Relaxed point defects in Ag2CdSiTeSe3 (P1)

Each is one defect in a periodic cell, named by the atoms that it adds and removes. Nearby atoms may have rearranged, and its site needn't be the most stable one. Unless it was free, the lattice is the bulk crystal's, which may come from another functional.

One interstitial Si atom (Ag12Cd6Se18Si7Te6, charge +4), relaxed in r2SCAN+rVV10:
49
Lattice="3.063 9.1829 -5.6138 0.003 0.1237 11.3223 12.0271 -0.0284 -0.0454" pbc="T T T"
Se 12.096 9.057 -4.078
Se 6.181 8.747 -4.03
Si 13.349 7.494 -3.02
Si 7.531 7.188 -2.916
Se 6.068 5.88 -1.732
Se 12.085 6.152 -1.692
Te 14.824 8.943 -1.45
Te 9.023 2.591 -1.422
Te 2.901 2.55 -1.325
Te 8.529 8.835 -1.223
Ag 4.84 7.538 -0.186
Cd 7.657 4.559 -0.061
Cd 1.656 4.736 -0.097
Ag 10.765 7.497 0.046
Ag 10.858 1.236 0.238
Ag 4.784 1.21 0.28
Se 11.807 3.376 1.305
Se 5.896 3.23 1.409
Se 9.158 6.029 1.517
Se 3.292 6.115 1.464
Si 4.552 4.597 2.615
Ag 13.23 7.599 2.569
Ag 7.42 7.711 2.613
Ag 7.007 1.226 2.749
Si 10.401 4.531 2.725
Ag 1.021 1.918 3.042
Se 9.06 3.006 3.769
Si 2.722 0.201 3.898
Se 3.238 3.061 3.869
Se 14.958 9.226 3.944
Te 11.998 5.779 4.207
Te 5.994 5.911 4.192
Cd 4.35 7.721 5.54
Cd 10.651 7.848 5.489
Ag 7.89 4.41 5.561
Cd 10.395 1.877 5.721
Ag 1.801 4.228 5.663
Cd 4.286 2.152 6.174
Se 8.717 0.268 6.974
Se 8.972 6.311 7.017
Se 2.691 6.355 7.049
Se 2.698 0.244 7.113
Se 12.192 3.022 7.244
Se 6.333 3.171 7.305
Ag 4.068 4.518 8.331
Si 7.413 1.496 8.435
Ag 10.348 4.591 8.417
Si 1.268 1.48 8.515
Se 6 0.132 9.607

One interstitial Si atom (Ag12Cd6Se18Si7Te6, charge +2), loosely relaxed in r2SCAN+rVV10:
49
Lattice="3.063 9.1829 -5.6138 0.003 0.1237 11.3223 12.0271 -0.0284 -0.0454" pbc="T T T"
Se 12.414 8.617 -4.456
Se 5.989 8.967 -3.963
Si 13.471 7.337 -2.914
Si 7.316 7.486 -2.829
Se 11.991 6.053 -1.758
Se 6.089 6.07 -1.549
Te 8.879 9.034 -1.511
Te 14.929 8.723 -1.405
Te 8.849 2.443 -1.308
Te 2.791 2.648 -1.321
Cd 13.563 4.758 -0.114
Ag 4.529 0.986 0.034
Cd 7.627 4.563 -0.021
Ag 10.788 7.441 0.051
Ag 11.078 1.224 0.195
Ag 4.824 7.378 0.267
Se 11.727 3.428 1.318
Se 5.54 3.308 1.447
Se 9.083 6.076 1.539
Se 3.032 6.076 1.643
Si 6.33 1.047 1.772
Ag 8.705 1.794 1.895
Ag 6.915 7.617 2.477
Ag 13.094 7.806 2.645
Ag 0.898 1.543 2.684
Si 10.39 4.642 2.745
Si 4.155 4.565 2.893
Se 8.878 9.176 3.73
Se 3.047 9.216 3.95
Se 2.84 3.067 3.961
Se 9.108 3.194 3.968
Te 5.842 5.826 4.244
Te 11.901 5.933 4.231
Cd 10.262 7.811 5.489
Cd 10.594 1.632 5.562
Cd 4.461 1.873 5.653
Cd 4.406 7.743 5.683
Ag 1.627 4.441 5.791
Ag 7.747 4.503 5.754
Se 8.638 0.35 6.892
Se 2.624 0.417 6.911
Se 6.144 3.082 7.236
Se 2.881 6.199 7.227
Se 8.786 6.42 7.194
Se 12.045 3.015 7.264
Si 1.29 1.515 8.418
Si 7.273 1.457 8.369
Ag 4.312 4.49 8.544
Ag 10.078 4.494 8.473

One interstitial Si atom (Ag12Cd6Se18Si7Te6, charge +3, atomic moments summing to 0.7 μB), relaxed in r2SCAN+rVV10:
49
Lattice="3.063 9.1829 -5.6138 0.003 0.1237 11.3223 12.0271 -0.0284 -0.0454" pbc="T T T"
Se 6.207 8.782 -4.057
Se 12.114 9.04 -4.077
Si 13.325 7.464 -2.993
Si 7.561 7.233 -2.934
Se 6.093 5.925 -1.757
Se 12.055 6.108 -1.684
Te 9.002 2.585 -1.397
Te 14.816 8.881 -1.449
Te 2.896 2.57 -1.306
Te 8.632 8.849 -1.283
Ag 4.873 7.561 -0.172
Cd 7.679 4.615 -0.079
Cd 1.658 4.752 -0.074
Ag 10.784 7.491 0.062
Ag 10.873 1.207 0.232
Ag 4.82 1.243 0.274
Se 11.76 3.409 1.254
Se 5.89 3.299 1.385
Se 3.298 6.133 1.47
Se 9.14 6.063 1.541
Si 4.532 4.613 2.642
Ag 13.23 7.596 2.582
Ag 7.036 1.316 2.708
Si 10.381 4.545 2.709
Ag 7.367 7.67 2.723
Ag 0.877 1.895 3.01
Se 3.185 3.047 3.81
Se 9.071 3.004 3.776
Si 2.753 0.255 3.885
Se 14.985 9.214 3.949
Te 11.986 5.769 4.202
Te 5.951 5.863 4.285
Cd 10.665 7.849 5.491
Ag 1.796 4.207 5.648
Ag 7.911 4.371 5.6
Cd 4.348 7.732 5.598
Cd 10.435 1.823 5.687
Cd 4.297 2.089 6.077
Se 8.728 0.278 6.992
Se 8.977 6.32 6.996
Se 2.727 0.235 7.15
Se 2.673 6.333 7.06
Se 12.196 2.994 7.237
Se 6.292 3.142 7.288
Ag 4.083 4.523 8.347
Si 7.405 1.5 8.435
Ag 10.307 4.559 8.399
Si 1.294 1.474 8.518
Se 6.009 0.127 9.618

One interstitial Si atom (Ag12Cd6Se18Si7Te6, charge +1, atomic moments summing to 0.6 μB), loosely relaxed in r2SCAN+rVV10:
49
Lattice="3.063 9.1829 -5.6138 0.003 0.1237 11.3223 12.0271 -0.0284 -0.0454" pbc="T T T"
Se 12.484 8.588 -4.519
Se 5.971 8.886 -4.061
Si 13.487 7.321 -2.938
Si 7.254 7.456 -2.828
Ag 4.286 4.293 -2.632
Se 12.013 6.062 -1.745
Te 8.808 9.074 -1.577
Se 6.084 6.041 -1.497
Te 14.938 8.76 -1.455
Te 8.802 2.402 -1.332
Te 2.878 2.482 -1.16
Cd 1.628 4.758 -0.149
Ag 4.819 0.591 -0.022
Ag 10.716 7.498 -0.023
Cd 7.536 4.44 0.06
Ag 11.035 1.371 0.236
Ag 4.744 7.377 0.233
Se 5.333 3.362 1.324
Se 11.853 3.475 1.386
Se 9.092 6.011 1.462
Se 2.962 6.126 1.662
Si 6.399 1.214 1.806
Ag 8.784 1.547 2.306
Ag 6.868 7.561 2.32
Ag 1.054 1.507 2.634
Ag 13.077 7.891 2.646
Si 10.451 4.688 2.739
Si 4.143 4.619 2.868
Se 8.919 9.057 3.455
Se 2.839 3.142 3.994
Se 9.233 3.278 4.064
Te 5.839 5.872 4.206
Te 11.812 6.099 4.262
Cd 10.713 1.662 5.613
Cd 10.115 7.985 5.618
Cd 4.436 1.869 5.653
Ag 7.7 4.525 5.733
Ag 1.529 4.56 5.727
Cd 4.314 7.7 5.656
Se 8.666 0.387 6.783
Se 2.563 0.434 6.88
Se 6.113 3.105 7.219
Se 8.758 6.378 7.241
Se 12.104 3.062 7.332
Se 2.912 6.133 7.279
Si 7.284 1.454 8.275
Si 1.333 1.533 8.478
Ag 10.071 4.465 8.518
Se 11.966 0.079 9.56

Se in place of one Ag atom (Ag11Cd6Se19Si6Te6, charge +3), relaxed in r2SCAN+rVV10:
48
Lattice="3.063 9.1829 -5.6138 0.003 0.1237 11.3223 12.0271 -0.0284 -0.0454" pbc="T T T"
Se 12.181 9.041 -4.076
Se 6.091 9.093 -4.017
Si 13.401 7.485 -2.917
Si 7.406 7.583 -2.886
Se 12.077 5.963 -1.828
Se 6.084 6.122 -1.726
Te 2.869 2.857 -1.455
Te 8.841 2.554 -1.42
Te 2.956 8.808 -1.376
Te 8.987 8.877 -1.443
Se 4.867 1.619 -0.29
Cd 7.614 4.699 -0.099
Ag 10.855 1.135 0.034
Ag 10.862 7.321 -0.011
Cd 13.393 4.902 0.195
Ag 4.897 7.422 0.155
Se 11.637 3.296 1.313
Se 5.753 3.384 1.485
Se 9.146 6.051 1.556
Se 3.148 6.162 1.66
Ag 1.022 1.443 2.515
Ag 7.069 7.43 2.6
Ag 7.286 1.577 2.676
Ag 13.101 7.696 2.694
Si 10.352 4.538 2.782
Si 4.241 4.572 2.866
Se 8.981 9.173 3.764
Se 2.885 3.066 3.871
Se 9.086 3.064 3.984
Se 3.142 9.153 3.978
Te 5.932 5.667 4.345
Te 11.915 5.803 4.281
Cd 4.511 1.73 5.46
Cd 10.617 1.635 5.626
Cd 10.592 7.9 5.562
Cd 4.627 7.762 5.66
Ag 1.76 4.334 5.827
Ag 7.972 4.38 5.891
Se 8.69 0.254 6.915
Se 2.856 0.277 7.029
Se 2.745 6.423 7.046
Se 8.763 6.558 6.985
Se 6.097 3.026 7.132
Se 12.187 2.954 7.345
Si 7.326 1.494 8.271
Ag 9.953 4.637 8.32
Ag 4.298 4.718 8.271
Si 1.382 1.352 8.368

Se in place of one Ag atom (Ag11Cd6Se19Si6Te6, charge +1), relaxed in r2SCAN+rVV10:
48
Lattice="3.063 9.1829 -5.6138 0.003 0.1237 11.3223 12.0271 -0.0284 -0.0454" pbc="T T T"
Se 6.182 8.946 -4.114
Se 12.072 8.98 -4.043
Si 13.317 7.407 -2.986
Si 7.415 7.477 -2.83
Se 12.111 6.026 -1.652
Se 6.014 6.079 -1.712
Te 14.858 8.847 -1.476
Te 8.931 2.637 -1.406
Te 2.894 2.618 -1.348
Te 8.915 8.817 -1.331
Cd 7.652 4.748 -0.108
Ag 10.781 1.038 0.107
Cd 1.592 4.617 0.086
Ag 4.91 7.494 0.147
Ag 4.867 1.305 0.225
Ag 10.87 7.398 0.154
Se 5.831 3.431 1.329
Se 11.551 3.354 1.284
Se 3.152 6.127 1.553
Se 9.108 6.104 1.615
Se 0.861 1.101 2.383
Ag 7.019 1.494 2.638
Ag 13.119 7.589 2.639
Si 4.469 4.647 2.729
Ag 7.152 7.816 2.706
Si 10.313 4.578 2.788
Se 3.112 3.151 3.717
Se 15.054 9.22 3.806
Se 9.004 3.052 3.879
Te 11.913 5.774 4.301
Te 5.99 5.904 4.273
Cd 4.533 1.81 5.473
Cd 4.47 7.845 5.546
Cd 10.531 7.83 5.571
Cd 10.478 1.855 5.682
Ag 1.952 4.338 5.652
Ag 7.852 4.4 5.768
Se 8.741 0.318 6.994
Se 2.747 0.411 6.951
Se 2.759 6.417 7.05
Se 8.8 6.431 7.086
Se 6.116 3.04 7.195
Se 12.225 3.083 7.17
Ag 4.144 4.573 8.342
Si 1.352 1.529 8.402
Si 7.352 1.541 8.391
Ag 10.239 4.605 8.351
Se 6.005 0.122 9.581

Se in place of one Ag atom (Ag11Cd6Se19Si6Te6, charge +2, atomic moments summing to 0.7 μB), loosely relaxed in r2SCAN+rVV10:
48
Lattice="3.063 9.1829 -5.6138 0.003 0.1237 11.3223 12.0271 -0.0284 -0.0454" pbc="T T T"
Se 12.135 9.043 -4.081
Se 6.182 9.128 -4.038
Si 13.36 7.501 -2.902
Si 7.375 7.576 -2.87
Se 12.077 5.97 -1.777
Se 6.056 6.081 -1.744
Te 2.912 2.866 -1.551
Te 8.81 2.54 -1.374
Te 2.929 8.786 -1.353
Te 8.954 8.83 -1.38
Se 5.045 1.701 -0.49
Cd 7.552 4.69 -0.059
Ag 10.858 1.173 0.078
Cd 13.491 4.808 0.13
Ag 10.891 7.35 0.051
Ag 4.898 7.375 0.163
Se 11.718 3.282 1.348
Se 5.718 3.396 1.512
Se 9.136 6.038 1.554
Se 3.138 6.133 1.677
Ag 1.085 1.402 2.577
Ag 6.954 7.393 2.561
Ag 7.186 1.515 2.66
Ag 13.139 7.669 2.711
Si 10.357 4.523 2.752
Si 4.263 4.573 2.903
Se 8.973 9.152 3.682
Se 9.076 3.04 3.925
Se 2.897 3.073 3.924
Se 3.138 9.17 4.012
Te 11.872 5.813 4.281
Te 5.896 5.717 4.414
Cd 4.534 1.736 5.487
Cd 10.629 1.674 5.589
Cd 10.517 7.904 5.564
Cd 4.637 7.832 5.735
Ag 1.723 4.357 5.831
Ag 8.028 4.396 5.831
Se 8.764 0.266 6.936
Se 2.807 0.283 6.997
Se 2.671 6.502 6.986
Se 6.15 3.033 7.114
Se 8.783 6.526 7.054
Se 12.169 2.964 7.357
Ag 4.266 4.781 8.127
Si 7.35 1.483 8.258
Si 1.369 1.357 8.381
Ag 9.984 4.597 8.375

Se in place of one Cd atom (Ag12Cd5Se19Si6Te6, charge +2), loosely relaxed in r2SCAN+rVV10:
48
Lattice="3.063 9.1829 -5.6138 0.003 0.1237 11.3223 12.0271 -0.0284 -0.0454" pbc="T T T"
Se 12.104 8.986 -4.076
Se 6.174 9.052 -4.116
Si 13.487 7.558 -2.987
Si 7.414 7.577 -2.891
Se 12.028 6.064 -1.825
Se 6.066 6.192 -1.676
Te 8.851 2.649 -1.441
Te 2.829 2.849 -1.444
Te 8.98 8.847 -1.404
Te 14.951 8.793 -1.386
Se 13.38 4.739 -0.304
Cd 7.541 4.706 -0.077
Ag 4.736 1.33 0.036
Ag 10.7 1.246 0.105
Ag 10.873 7.389 0.078
Ag 4.867 7.47 0.238
Se 5.747 3.327 1.345
Se 11.77 3.183 1.456
Se 9.184 6.004 1.515
Se 3.181 6.047 1.621
Ag 13.261 7.693 2.643
Ag 1.212 1.402 2.661
Ag 7.166 1.566 2.665
Ag 7.258 7.56 2.681
Si 4.374 4.481 2.77
Si 10.379 4.519 2.758
Se 3.016 3.048 3.911
Se 9.032 3.091 3.921
Se 9 9.268 3.931
Se 15.079 9.25 3.969
Te 11.966 5.815 4.202
Te 5.923 5.766 4.273
Cd 10.564 7.835 5.503
Cd 4.494 1.645 5.572
Cd 10.496 1.653 5.576
Cd 4.578 7.825 5.61
Ag 1.803 4.392 5.748
Ag 7.848 4.415 5.823
Se 8.702 0.283 7.004
Se 2.791 6.439 7.042
Se 8.8 6.495 7.029
Se 2.768 0.338 7.167
Se 6.084 3.014 7.175
Se 12.102 3.023 7.167
Ag 10.092 4.58 8.231
Ag 4.346 4.719 8.34
Si 1.265 1.534 8.405
Si 7.307 1.498 8.378

Se in place of one Cd atom (Ag12Cd5Se19Si6Te6, charge +1, atomic moments summing to 0.7 μB), loosely relaxed in r2SCAN+rVV10:
48
Lattice="3.063 9.1829 -5.6138 0.003 0.1237 11.3223 12.0271 -0.0284 -0.0454" pbc="T T T"
Se 6.152 9.098 -4.06
Se 12.165 9.104 -4.124
Si 13.474 7.603 -3.048
Si 7.425 7.617 -2.871
Se 11.964 6.075 -2.083
Te 2.833 2.925 -1.672
Se 6.099 6.211 -1.653
Te 8.891 2.633 -1.445
Te 9.014 8.849 -1.382
Te 14.909 8.695 -1.343
Se 13.269 4.679 -0.639
Cd 7.553 4.672 -0.059
Ag 4.592 1.454 0.014
Ag 10.898 7.266 -0.007
Ag 10.859 1.415 0.152
Ag 4.808 7.348 0.314
Se 5.747 3.336 1.386
Se 9.205 5.968 1.53
Se 11.873 3.255 1.627
Se 3.114 5.96 1.656
Ag 7.171 1.565 2.669
Ag 7.306 7.537 2.716
Ag 13.317 7.613 2.711
Ag 1.215 1.397 2.837
Si 4.378 4.526 2.823
Si 10.376 4.484 2.828
Se 3.057 3.061 3.992
Se 8.975 3.098 3.992
Te 5.964 5.758 4.325
Te 11.888 5.841 4.309
Cd 10.413 1.548 5.556
Cd 4.519 1.627 5.612
Cd 4.653 7.866 5.569
Cd 10.57 7.925 5.554
Ag 1.782 4.421 5.766
Ag 7.89 4.407 5.935
Se 2.787 6.523 6.948
Se 8.785 6.568 7.024
Se 8.676 0.168 7.054
Se 2.775 0.256 7.122
Se 12.076 2.946 7.083
Se 6.115 2.984 7.21
Ag 9.986 4.468 8.056
Ag 4.419 4.883 8.21
Si 1.267 1.481 8.331
Si 7.318 1.456 8.408
Se 5.899 0.119 9.609
Se 12.024 0.101 9.609

Se in place of one Si atom (Ag12Cd6Se19Si5Te6, charge +2), loosely relaxed in r2SCAN+rVV10:
48
Lattice="3.063 9.1829 -5.6138 0.003 0.1237 11.3223 12.0271 -0.0284 -0.0454" pbc="T T T"
Se 6.092 9.12 -4.061
Se 12.225 9.075 -4.087
Si 13.249 7.372 -2.992
Si 7.324 7.558 -2.936
Se 11.796 5.985 -1.959
Se 5.986 6.091 -1.801
Te 8.927 2.662 -1.369
Te 8.942 8.736 -1.39
Te 2.789 2.658 -1.259
Te 14.685 8.62 -1.23
Cd 13.341 4.735 -0.233
Cd 7.673 4.86 -0.187
Ag 10.929 1.221 0.036
Ag 5.365 7.757 -0.006
Ag 10.927 7.322 0.099
Ag 4.845 1.375 0.219
Se 2.861 6.779 0.698
Se 5.921 3.389 1.357
Se 11.877 3.227 1.467
Se 9.217 6.003 1.617
Ag 13.117 7.446 2.438
Ag 7.079 1.44 2.652
Se 4.315 4.634 2.691
Ag 1.161 1.35 2.791
Si 10.43 4.452 2.784
Ag 7.252 7.612 2.803
Se 15.042 9.134 3.844
Se 9.08 2.968 3.901
Se 3.102 3.027 3.979
Te 12.021 5.75 4.259
Te 6.016 5.756 4.409
Cd 10.702 7.845 5.549
Cd 4.718 1.675 5.635
Cd 4.552 7.897 5.596
Cd 10.436 1.699 5.767
Ag 1.919 4.329 5.845
Ag 7.973 4.227 5.853
Se 8.605 6.584 6.799
Se 8.612 0.285 7.057
Se 2.774 6.47 7.063
Se 2.913 0.407 7.188
Se 12.157 2.997 7.229
Se 6.118 3.088 7.332
Ag 9.832 4.61 8.111
Ag 3.975 4.526 8.336
Si 1.319 1.494 8.477
Si 7.313 1.52 8.486
Se 5.986 0.098 9.688

Se in place of one Si atom (Ag12Cd6Se19Si5Te6, charge +1, atomic moments summing to 0.7 μB), loosely relaxed in r2SCAN+rVV10:
48
Lattice="3.063 9.1829 -5.6138 0.003 0.1237 11.3223 12.0271 -0.0284 -0.0454" pbc="T T T"
Se 12.206 9.074 -4.123
Se 6.147 9.163 -4.075
Si 13.349 7.502 -2.928
Si 7.322 7.595 -2.908
Se 11.934 6.053 -1.883
Se 6.009 6.087 -1.805
Te 8.918 2.601 -1.412
Te 2.826 2.632 -1.316
Te 8.928 8.749 -1.345
Te 14.851 8.739 -1.303
Cd 13.468 4.732 -0.195
Cd 7.677 4.809 -0.208
Ag 4.928 1.319 0.112
Ag 10.966 1.257 0.101
Ag 11.003 7.374 0.133
Ag 5.047 7.535 0.085
Se 6.017 3.291 1.284
Se 3.032 6.297 1.323
Se 11.813 3.328 1.402
Se 9.191 6.056 1.548
Ag 13.056 7.561 2.525
Ag 7.103 1.346 2.595
Ag 1.032 1.394 2.707
Se 4.24 4.558 2.721
Ag 7.123 7.533 2.67
Si 10.369 4.511 2.756
Se 9.013 3.049 3.882
Se 9.03 9.223 3.91
Se 15.051 9.156 3.898
Se 2.853 2.993 4.076
Te 11.947 5.751 4.285
Te 5.998 5.74 4.403
Cd 10.657 7.898 5.509
Cd 4.58 1.681 5.587
Cd 10.55 1.738 5.576
Cd 4.646 7.915 5.585
Ag 8.043 4.311 5.917
Ag 1.896 4.431 5.968
Se 8.681 6.603 6.896
Se 8.706 0.349 6.974
Se 2.788 0.336 7.103
Se 2.82 6.553 7.082
Se 6.108 3.056 7.227
Se 12.114 3.009 7.255
Ag 9.912 4.64 8.192
Ag 3.997 4.538 8.293
Si 7.308 1.5 8.392
Si 1.301 1.486 8.455

Te in place of one Ag atom (Ag11Cd6Se18Si6Te7, charge +3), loosely relaxed in r2SCAN+rVV10:
48
Lattice="3.063 9.1829 -5.6138 0.003 0.1237 11.3223 12.0271 -0.0284 -0.0454" pbc="T T T"
Se 12.204 9.051 -4.075
Se 6.012 9.068 -4.049
Si 13.407 7.493 -2.91
Si 7.452 7.583 -2.908
Se 12.069 5.993 -1.809
Se 6.081 6.156 -1.779
Te 8.889 2.531 -1.416
Te 2.98 8.787 -1.362
Te 8.988 8.895 -1.435
Te 2.815 2.731 -1.326
Cd 7.797 4.821 -0.278
Ag 10.877 7.33 0.04
Ag 10.94 1.105 0.1
Cd 13.458 4.924 0.141
Te 4.887 1.282 0.159
Ag 4.97 7.414 0.188
Se 11.613 3.372 1.213
Se 5.813 3.565 1.406
Se 9.106 6.106 1.594
Se 3.156 6.189 1.663
Ag 0.822 1.545 2.589
Ag 7.147 1.621 2.609
Ag 6.924 7.429 2.622
Ag 12.971 7.685 2.608
Si 10.329 4.538 2.734
Si 4.241 4.601 2.861
Se 9.075 9.107 3.739
Se 2.925 3.026 3.811
Se 9.091 3.037 3.944
Se 3.053 9.152 3.919
Te 11.945 5.753 4.234
Te 5.924 5.64 4.389
Cd 4.546 1.776 5.486
Cd 10.715 7.861 5.54
Cd 10.686 1.677 5.609
Cd 4.487 7.714 5.575
Ag 1.812 4.3 5.782
Ag 8.046 4.319 5.905
Se 8.68 0.33 6.854
Se 8.762 6.579 6.919
Se 2.861 0.31 7.032
Se 2.754 6.381 7.085
Se 6.096 3.07 7.182
Se 12.227 2.985 7.358
Si 7.34 1.523 8.275
Ag 9.926 4.662 8.321
Si 1.371 1.349 8.387
Ag 4.183 4.628 8.389

Te in place of one Ag atom (Ag11Cd6Se18Si6Te7, charge +1), loosely relaxed in r2SCAN+rVV10:
48
Lattice="3.063 9.1829 -5.6138 0.003 0.1237 11.3223 12.0271 -0.0284 -0.0454" pbc="T T T"
Se 6.247 8.908 -4.166
Se 12.079 8.95 -4.087
Si 13.318 7.413 -2.976
Si 7.427 7.456 -2.848
Se 6.034 6.088 -1.682
Se 12.13 6.023 -1.638
Te 8.98 8.807 -1.395
Te 14.826 8.859 -1.448
Te 2.873 2.52 -1.29
Te 8.965 2.506 -1.284
Cd 7.737 4.745 -0.169
Cd 1.652 4.623 0.038
Ag 10.979 0.773 0.155
Ag 10.872 7.371 0.164
Ag 4.873 7.478 0.167
Ag 5.001 1.275 0.27
Se 11.388 3.518 1.118
Se 5.829 3.497 1.273
Se 3.141 6.103 1.593
Se 9.05 6.171 1.621
Te 0.807 1.363 2.214
Ag 12.962 7.595 2.522
Ag 6.985 1.538 2.572
Ag 7.055 7.887 2.668
Si 10.264 4.649 2.785
Si 4.507 4.653 2.752
Se 15.021 9.161 3.659
Se 8.991 3.073 3.851
Se 3.239 3.158 3.853
Se 9.059 9.261 3.959
Te 11.929 5.773 4.277
Te 6.012 5.959 4.269
Cd 4.424 7.883 5.521
Cd 4.688 1.764 5.558
Cd 10.471 7.748 5.597
Cd 10.486 1.889 5.669
Ag 1.961 4.371 5.7
Ag 7.798 4.36 5.749
Se 8.677 0.378 6.923
Se 2.702 0.464 6.872
Se 2.806 6.423 7.109
Se 12.199 3.13 7.19
Se 8.826 6.322 7.153
Se 6.124 3.076 7.317
Si 1.323 1.538 8.372
Si 7.365 1.529 8.443
Ag 10.206 4.525 8.502
Ag 4.098 4.555 8.469

Te in place of one Ag atom (Ag11Cd6Se18Si6Te7, charge +2, atomic moments summing to 0.7 μB), loosely relaxed in r2SCAN+rVV10:
48
Lattice="3.063 9.1829 -5.6138 0.003 0.1237 11.3223 12.0271 -0.0284 -0.0454" pbc="T T T"
Se 6.291 8.847 -4.212
Se 12.09 9.039 -4.06
Si 13.388 7.512 -2.979
Si 7.44 7.415 -2.832
Se 6.015 6.051 -1.705
Se 12.147 6.147 -1.659
Te 15.004 8.964 -1.519
Te 8.917 2.628 -1.382
Te 8.956 8.765 -1.342
Te 2.842 2.468 -1.235
Cd 1.696 4.723 -0.072
Cd 7.641 4.759 -0.072
Ag 10.753 1.113 0.082
Ag 5.043 1.21 0.219
Ag 4.908 7.449 0.166
Ag 10.891 7.4 0.236
Se 11.444 3.572 1.127
Se 5.77 3.422 1.288
Se 3.13 6.127 1.583
Se 9.049 6.153 1.64
Te 0.917 1.373 1.985
Ag 12.995 7.572 2.546
Ag 6.921 1.496 2.621
Si 4.441 4.618 2.723
Ag 7.055 7.806 2.704
Si 10.248 4.624 2.82
Se 14.958 9.174 3.787
Se 8.981 3.045 3.854
Se 3.156 3.14 3.871
Se 9.104 9.206 3.938
Te 11.922 5.767 4.291
Te 5.956 5.858 4.28
Cd 4.443 7.813 5.511
Cd 4.618 1.718 5.56
Cd 10.545 1.885 5.621
Cd 10.534 7.776 5.632
Ag 1.95 4.396 5.747
Ag 7.795 4.351 5.765
Se 8.756 0.38 6.939
Se 2.684 0.417 6.96
Se 8.831 6.328 7.118
Se 2.834 6.423 7.148
Se 12.21 3.102 7.218
Se 6.107 3.028 7.289
Si 1.278 1.496 8.423
Si 7.364 1.487 8.405
Ag 10.285 4.585 8.423
Ag 4.08 4.479 8.49

Te in place of one Cd atom (Ag12Cd5Se18Si6Te7, charge +2), loosely relaxed in r2SCAN+rVV10:
48
Lattice="3.063 9.1829 -5.6138 0.003 0.1237 11.3223 12.0271 -0.0284 -0.0454" pbc="T T T"
Se 6.183 9.078 -4.103
Se 12.119 9.055 -4.106
Si 13.44 7.589 -2.985
Si 7.406 7.568 -2.901
Se 11.947 6.102 -1.913
Se 6.054 6.132 -1.745
Te 2.872 2.74 -1.409
Te 8.833 2.662 -1.442
Te 8.952 8.813 -1.366
Te 14.91 8.789 -1.355
Cd 7.549 4.741 -0.08
Te 13.373 4.798 -0.067
Ag 10.722 1.199 -0.024
Ag 4.839 1.274 0.076
Ag 10.927 7.381 0.093
Ag 4.923 7.468 0.146
Se 5.764 3.34 1.343
Se 11.699 3.141 1.441
Se 9.187 6.036 1.525
Se 3.267 6.117 1.684
Ag 7.107 1.503 2.647
Ag 13.149 7.671 2.638
Ag 1.205 1.395 2.705
Ag 7.191 7.563 2.688
Si 4.433 4.488 2.809
Si 10.34 4.536 2.781
Se 3.023 3.07 3.9
Se 9.004 3.071 3.902
Se 9.018 9.236 3.905
Se 3.069 9.218 3.952
Te 11.966 5.77 4.235
Te 5.961 5.751 4.333
Cd 10.602 7.859 5.499
Cd 4.517 1.668 5.561
Cd 10.517 1.708 5.584
Cd 4.621 7.844 5.604
Ag 1.875 4.392 5.788
Ag 7.905 4.377 5.867
Se 8.703 0.321 6.98
Se 2.774 6.506 7.028
Se 8.799 6.53 6.997
Se 2.768 0.336 7.119
Se 6.072 3.032 7.191
Se 12.132 3.045 7.19
Ag 10.037 4.558 8.18
Ag 4.214 4.7 8.313
Si 1.276 1.511 8.39
Si 7.295 1.505 8.37

Te in place of one Cd atom (Ag12Cd5Se18Si6Te7, charge +1, atomic moments summing to 0.7 μB), loosely relaxed in r2SCAN+rVV10:
48
Lattice="3.063 9.1829 -5.6138 0.003 0.1237 11.3223 12.0271 -0.0284 -0.0454" pbc="T T T"
Se 12.175 9.165 -4.172
Se 6.093 9.102 -4.025
Si 13.371 7.603 -3.046
Si 7.361 7.578 -2.88
Se 11.891 6.094 -2.05
Se 6.031 6.107 -1.73
Te 2.924 2.686 -1.553
Te 8.88 2.597 -1.411
Te 14.874 8.677 -1.329
Te 8.91 8.817 -1.344
Te 1.797 5.139 -0.405
Cd 7.568 4.684 -0.095
Ag 10.901 7.319 0.016
Ag 4.76 1.277 0.132
Ag 10.989 1.403 0.132
Ag 4.982 7.398 0.254
Se 5.751 3.34 1.378
Se 11.875 3.406 1.438
Se 9.162 6.013 1.531
Se 3.277 6.16 1.847
Ag 7.089 1.447 2.633
Ag 0.955 1.402 2.703
Ag 7.165 7.483 2.711
Ag 13.098 7.595 2.749
Si 10.347 4.495 2.769
Si 4.415 4.477 2.868
Se 3.004 3.024 3.909
Se 8.978 3.048 3.896
Se 8.976 9.249 3.941
Se 15.052 9.223 3.956
Te 11.871 5.736 4.345
Te 5.972 5.692 4.413
Cd 10.462 1.608 5.535
Cd 10.612 7.928 5.519
Cd 4.52 1.712 5.602
Cd 4.673 7.875 5.552
Ag 1.914 4.371 5.808
Ag 8.006 4.383 5.894
Se 2.719 6.572 6.919
Se 8.688 0.223 7.015
Se 8.779 6.593 7.014
Se 2.794 0.311 7.142
Se 12.106 2.969 7.114
Se 6.135 3.024 7.214
Ag 9.935 4.476 8.109
Ag 4.162 4.774 8.191
Si 1.238 1.467 8.359
Si 7.304 1.463 8.397
